Relaxed structures: Pm-3m Ca3BiN(110) on R-3c Al2O3(01-12)

2 cells of Ca3BiN(110) on 3 of Al2O3(01-12), with [001] along [01-1-1]; the film is strained by +4.9% and +3.3% in the plane and −1.5% along its normal. The learned potential PET-MAD placed the film on the substrate, for up to three pairs of terminations. DFT then relaxed up to 6 Å on each side of the interface, with the rest of the substrate held and the rest of the film rigid, and the same atoms of each slab alone.

The interface (60 Al, 14 Bi, 42 Ca, 14 N and 90 O atoms), relaxed in r2SCAN+rVV10:
220
Lattice="0 5.1145 0 -14.2472 0 0 0 0 53.76" pbc="T T F"
O -11.106 1.017 6.622
O -6.357 1.017 6.622
O -1.608 1.017 6.622
O -10.264 3.575 6.623
O -5.515 3.575 6.623
O -0.766 3.575 6.623
Al -9.633 0.123 7.03
Al -4.884 0.123 7.03
Al -0.135 0.123 7.03
Al -11.737 2.68 7.031
Al -6.988 2.68 7.031
Al -2.239 2.68 7.031
O -13.317 1.597 7.536
O -8.568 1.597 7.536
O -3.819 1.597 7.536
O -12.803 4.154 7.537
O -8.053 4.154 7.537
O -3.304 4.154 7.537
Al -11.89 0.474 8.311
Al -7.141 0.474 8.311
Al -2.392 0.474 8.311
Al -14.229 3.032 8.312
Al -9.48 3.032 8.312
Al -4.731 3.032 8.312
O -11.137 2.291 8.761
O -6.388 2.291 8.761
O -1.639 2.291 8.761
O -10.233 4.849 8.762
O -5.484 4.849 8.762
O -0.735 4.849 8.762
O -12.609 0.562 10.037
O -7.86 0.562 10.037
O -3.111 0.562 10.037
O -13.511 3.118 10.038
O -8.762 3.118 10.038
O -4.013 3.118 10.038
Al -11.872 2.348 10.423
Al -7.122 2.348 10.423
Al -2.373 2.348 10.423
Al -9.499 4.905 10.425
Al -4.75 4.905 10.425
Al -0.001 4.905 10.425
O -10.418 1.233 11.131
O -5.669 1.233 11.131
O -0.92 1.233 11.131
O -10.953 3.791 11.131
O -6.203 3.791 11.131
O -1.454 3.791 11.131
Al -11.873 0.119 11.839
Al -7.124 0.119 11.839
Al -2.374 0.119 11.839
Al -9.498 2.676 11.839
Al -4.749 2.676 11.839
Al 0 2.676 11.839
O -12.6 1.909 12.195
O -7.851 1.909 12.195
O -3.102 1.909 12.195
O -13.52 4.466 12.195
O -8.771 4.466 12.195
O -4.022 4.466 12.195
O -11.145 0.206 13.54
O -6.396 0.206 13.54
O -1.647 0.206 13.54
O -10.225 2.763 13.54
O -5.476 2.763 13.54
O -0.727 2.763 13.54
Al -11.873 1.996 13.895
Al -7.124 1.996 13.895
Al -2.374 1.996 13.895
Al -9.498 4.553 13.895
Al -4.749 4.553 13.895
Al 0 4.553 13.895
O -13.327 0.881 14.603
O -8.578 0.881 14.603
O -3.829 0.881 14.603
O -12.793 3.438 14.603
O -8.044 3.438 14.603
O -3.295 3.438 14.603
Al -9.498 2.323 15.311
Al -4.749 2.323 15.311
Al 0 2.323 15.311
Al -11.873 4.881 15.311
Al -7.124 4.881 15.311
Al -2.374 4.881 15.311
O -11.145 1.556 15.666
O -6.396 1.556 15.666
O -1.647 1.556 15.666
O -10.225 4.114 15.666
O -5.476 4.114 15.666
O -0.727 4.114 15.666
O -13.52 2.411 17.012
O -8.771 2.411 17.012
O -4.022 2.411 17.012
O -12.6 4.968 17.012
O -7.851 4.968 17.012
O -3.102 4.968 17.012
Al -11.873 1.643 17.367
Al -7.124 1.643 17.367
Al -2.374 1.643 17.367
Al -9.498 4.201 17.367
Al -4.749 4.201 17.367
Al 0 4.201 17.367
O -1.452 3.083 18.044
O -10.418 0.523 18.104
O -5.668 0.532 18.072
O -0.925 0.516 18.055
O -10.956 3.098 18.065
O -6.203 3.096 18.057
Al -14.244 1.941 18.74
Al -9.484 1.969 18.79
Al -4.779 1.987 18.817
Al -11.86 4.53 18.811
Al -7.085 4.547 18.798
Al -2.401 4.51 18.759
O -13.504 3.745 19.145
O -8.726 3.764 19.11
O -12.582 1.181 19.182
O -7.852 1.202 19.178
O -3.14 1.188 19.169
O -4.013 3.743 19.189
O -0.805 2.005 20.361
O -10.222 2.183 20.448
O -1.667 4.54 20.413
O -5.503 2.1 20.472
O -6.363 4.631 20.498
O -11.098 4.612 20.591
Al -9.369 3.775 20.783
Al -0.045 3.799 20.795
Al -7.09 1.321 20.896
Al -2.553 1.265 20.898
Al -11.705 1.354 20.869
Al -4.764 3.758 20.962
O -12.831 2.676 21.545
O -13.389 0.108 21.585
O -8.59 0.017 21.664
O -3.811 0.08 21.732
O -8.028 2.746 21.66
O -3.316 2.683 21.808
Al -0.108 1.588 21.964
Al -2.268 4.169 22.122
Al -7.078 4.214 22.206
Al -11.98 4.275 22.202
O -1.557 0.705 22.492
O -0.79 3.209 22.529
O -6.502 0.818 22.689
O -11.284 0.853 22.719
O -5.564 3.416 22.74
Al -4.962 1.702 22.977
Ca -8.729 1.41 23.391
O -11.414 3.483 23.631
Al -11.741 1.847 24.066
Ca -2.119 1.841 24.243
N -4.351 1.587 24.729
Ca -4.86 4.238 24.848
Bi -8.185 4.096 25.557
N -11.731 1.524 25.78
Ca -11.683 4.262 25.753
Bi -1.017 4.319 25.787
Ca -6.501 1.617 27.063
Ca -9.864 1.632 27.224
Ca -13.635 1.675 27.189
Ca -2.815 1.629 27.324
Bi -4.615 4.191 28.803
N -8.097 1.615 28.861
Ca -8.097 4.185 28.899
N -1.076 1.661 28.962
Bi -11.689 4.174 28.998
Ca -1.041 4.2 28.991
Ca -13.487 1.633 30.613
Ca -9.925 1.633 30.613
Ca -6.363 1.633 30.613
Ca -2.802 1.633 30.613
N -11.706 1.633 32.311
N -4.582 1.633 32.311
Ca -11.706 4.191 32.311
Bi -8.144 4.191 32.311
Ca -4.582 4.191 32.311
Bi -1.021 4.191 32.311
Ca -13.487 1.633 34.009
Ca -9.925 1.633 34.009
Ca -6.363 1.633 34.009
Ca -2.802 1.633 34.009
N -8.144 1.633 35.707
N -1.021 1.633 35.707
Bi -11.706 4.191 35.707
Ca -8.144 4.191 35.707
Bi -4.582 4.191 35.707
Ca -1.021 4.191 35.707
Ca -13.487 1.633 37.405
Ca -9.925 1.633 37.405
Ca -6.363 1.633 37.405
Ca -2.802 1.633 37.405
N -11.706 1.633 39.103
N -4.582 1.633 39.103
Ca -11.706 4.191 39.103
Bi -8.144 4.191 39.103
Ca -4.582 4.191 39.103
Bi -1.021 4.191 39.103
Ca -13.487 1.633 40.801
Ca -9.925 1.633 40.801
Ca -6.363 1.633 40.801
Ca -2.802 1.633 40.801
N -8.143 1.633 42.47
N -1.019 1.633 42.47
Bi -11.772 4.195 42.45
Ca -8.118 4.195 42.489
Bi -4.648 4.195 42.45
Ca -0.995 4.195 42.489
Ca -10.033 1.634 43.999
Ca -2.909 1.634 43.999
Ca -13.644 1.636 44.419
Ca -6.521 1.636 44.419
N -11.57 1.635 45.786
N -4.446 1.635 45.786
Ca -11.821 4.197 45.781
Ca -4.698 4.197 45.781
Bi -8.293 4.198 45.904
Bi -1.17 4.198 45.904
Ca -9.855 1.64 47.17
Ca -2.732 1.64 47.17

The strained slab of Pm-3m Ca3BiN(110) alone (14 Bi, 42 Ca and 14 N atoms), relaxed in r2SCAN+rVV10:
70
Lattice="0 5.1145 0 -14.2472 0 0 0 0 36" pbc="T T F"
Ca -9.297 1.565 6.535
Ca -2.174 1.566 6.535
Bi -7.773 4.123 7.796
Bi -0.65 4.123 7.796
N -11.025 1.561 7.906
N -3.901 1.555 7.907
Ca -11.275 4.126 7.924
Ca -4.152 4.133 7.924
Ca -13.116 1.566 9.275
Ca -5.992 1.568 9.276
Ca -9.502 1.565 9.695
Ca -2.378 1.566 9.695
N -7.612 1.56 11.208
N -0.488 1.56 11.208
Bi -11.229 4.121 11.233
Ca -7.586 4.126 11.211
Bi -4.106 4.121 11.233
Ca -0.462 4.126 11.211
Ca -12.944 1.563 12.905
Ca -9.382 1.563 12.905
Ca -5.821 1.563 12.905
Ca -2.259 1.563 12.905
N -11.163 1.563 14.603
N -4.04 1.563 14.603
Ca -11.163 4.121 14.603
Bi -7.601 4.121 14.603
Ca -4.04 4.121 14.603
Bi -0.478 4.121 14.603
Ca -12.944 1.563 16.302
Ca -9.382 1.563 16.302
Ca -5.821 1.563 16.302
Ca -2.259 1.563 16.302
N -7.601 1.563 18
N -0.478 1.563 18
Bi -11.163 4.121 18
Ca -7.601 4.121 18
Bi -4.04 4.121 18
Ca -0.478 4.121 18
Ca -12.944 1.563 19.698
Ca -9.382 1.563 19.698
Ca -5.821 1.563 19.698
Ca -2.259 1.563 19.698
N -11.163 1.563 21.396
N -4.04 1.563 21.396
Ca -11.163 4.121 21.396
Bi -7.601 4.121 21.396
Ca -4.04 4.121 21.396
Bi -0.478 4.121 21.396
Ca -12.944 1.563 23.094
Ca -9.382 1.563 23.094
Ca -5.821 1.563 23.094
Ca -2.259 1.563 23.094
Bi -11.229 4.125 24.743
Bi -4.105 4.125 24.743
N -7.6 1.563 24.763
N -0.476 1.563 24.763
Ca -7.575 4.125 24.782
Ca -0.452 4.125 24.782
Ca -9.49 1.564 26.292
Ca -2.366 1.564 26.292
Ca -13.101 1.566 26.711
Ca -5.978 1.566 26.711
N -11.027 1.565 28.079
N -3.903 1.565 28.079
Ca -11.278 4.127 28.074
Ca -4.155 4.127 28.074
Bi -7.75 4.128 28.196
Bi -0.627 4.128 28.196
Ca -9.312 1.57 29.463
Ca -2.189 1.57 29.463
